Relaxed structures: Ge/Si0.03125Ge0.96875 on Si0.03Ge0.97(001)

Each layer is strained to the substrate's lattice, and an alloy is one quasirandom cell.

Bulk Si0.03125Ge0.96875, strained in its (001) plane (Si0.03125Ge0.96875), relaxed in r2SCAN+rVV10:
{"group": "P-4m2", "cell": {"a": 7.982, "c": 11.289}, "sites": [["Ge", "1a", 0, 0, 0], ["Ge", "1c", 0.5, 0.5, 0.5], ["Ge", "1d", 0, 0, 0.5], ["Ge", "2g", 0, 0.5, 0.5], ["Ge", "2g", 0, 0.5, 0], ["Ge", "4j", 0, 0.25, 0.8749], ["Ge", "4j", 0, 0.2506, 0.3745], ["Ge", "4k", 0.25, 0.5, 0.625], ["Ge", "4k", 0.2534, 0.5, 0.123], ["Ge", "8l", 0.2505, 0.2506, 0.2495], ["Si", "1b", 0.5, 0.5, 0]]}

A superlattice of the two layers (94 Ge and 2 Si atoms), relaxed in r2SCAN:
96
Lattice="7.9818 0 0 0 7.9818 0 0 0 33.9011" pbc="T T T"
Ge 0 0 0.71
Ge 3.991 0 0.709
Ge 0 3.991 0.708
Ge 3.991 3.991 0.697
Ge 1.996 0 2.122
Ge 5.986 0 2.122
Ge 1.998 3.991 2.118
Ge 5.984 3.991 2.119
Ge 1.996 1.996 3.535
Ge 5.986 1.996 3.535
Ge 1.996 5.986 3.535
Ge 5.986 5.986 3.535
Ge 0 1.996 4.948
Ge 3.991 1.996 4.95
Ge 0 5.986 4.949
Ge 3.991 5.986 4.95
Ge 0 0 6.363
Ge 3.991 0 6.363
Ge 0 3.991 6.363
Ge 3.991 3.991 6.364
Ge 1.996 0 7.778
Ge 5.986 0 7.778
Ge 1.996 3.991 7.777
Ge 5.986 3.991 7.778
Ge 1.996 1.996 9.192
Ge 5.986 1.996 9.192
Ge 1.996 5.986 9.192
Ge 5.986 5.986 9.192
Ge 0 1.996 10.605
Ge 3.991 1.997 10.608
Ge 0 5.986 10.605
Ge 3.991 5.985 10.608
Ge 0 0 12.018
Ge 3.991 0 12.02
Ge 0 3.991 12.02
Ge 3.991 3.991 12.027
Ge 1.995 0 13.432
Ge 5.987 0 13.433
Ge 1.991 3.991 13.44
Ge 5.991 3.991 13.44
Ge 1.99 1.991 14.852
Ge 5.992 1.991 14.852
Ge 1.99 5.991 14.852
Ge 5.991 5.991 14.852
Ge 0 1.97 16.279
Ge 3.991 1.994 16.256
Ge 0 6.012 16.279
Ge 3.991 5.988 16.256
Si 0 0 17.666
Ge 3.991 0 17.669
Ge 0 3.991 17.668
Ge 3.991 3.991 17.667
Ge 1.965 0 19.054
Ge 6.017 0 19.054
Ge 1.995 3.991 19.08
Ge 5.987 3.991 19.08
Ge 1.991 1.99 20.484
Ge 5.991 1.99 20.484
Ge 1.991 5.992 20.484
Ge 5.991 5.992 20.484
Ge 0 1.996 21.902
Ge 3.991 1.991 21.896
Ge 0 5.986 21.902
Ge 3.991 5.991 21.896
Ge 0 0 23.314
Ge 3.991 0 23.314
Ge 0 3.991 23.315
Ge 3.991 3.991 23.315
Ge 1.996 0 24.727
Ge 5.986 0 24.727
Ge 1.991 3.991 24.733
Ge 5.991 3.991 24.733
Ge 1.99 1.991 26.145
Ge 5.991 1.991 26.145
Ge 1.99 5.991 26.145
Ge 5.991 5.991 26.145
Ge 3.991 1.995 27.55
Ge 3.991 5.987 27.55
Ge 0 1.967 27.574
Ge 0 6.015 27.574
Si 0 0 28.961
Ge 3.991 0 28.962
Ge 0 3.991 28.963
Ge 3.991 3.991 28.963
Ge 1.966 0 30.349
Ge 6.016 0 30.349
Ge 1.995 3.991 30.375
Ge 5.987 3.991 30.375
Ge 1.99 1.99 31.778
Ge 5.992 1.99 31.778
Ge 1.99 5.992 31.778
Ge 5.992 5.992 31.778
Ge 0 1.995 33.198
Ge 3.991 1.988 33.188
Ge 0 5.987 33.198
Ge 3.991 5.993 33.188
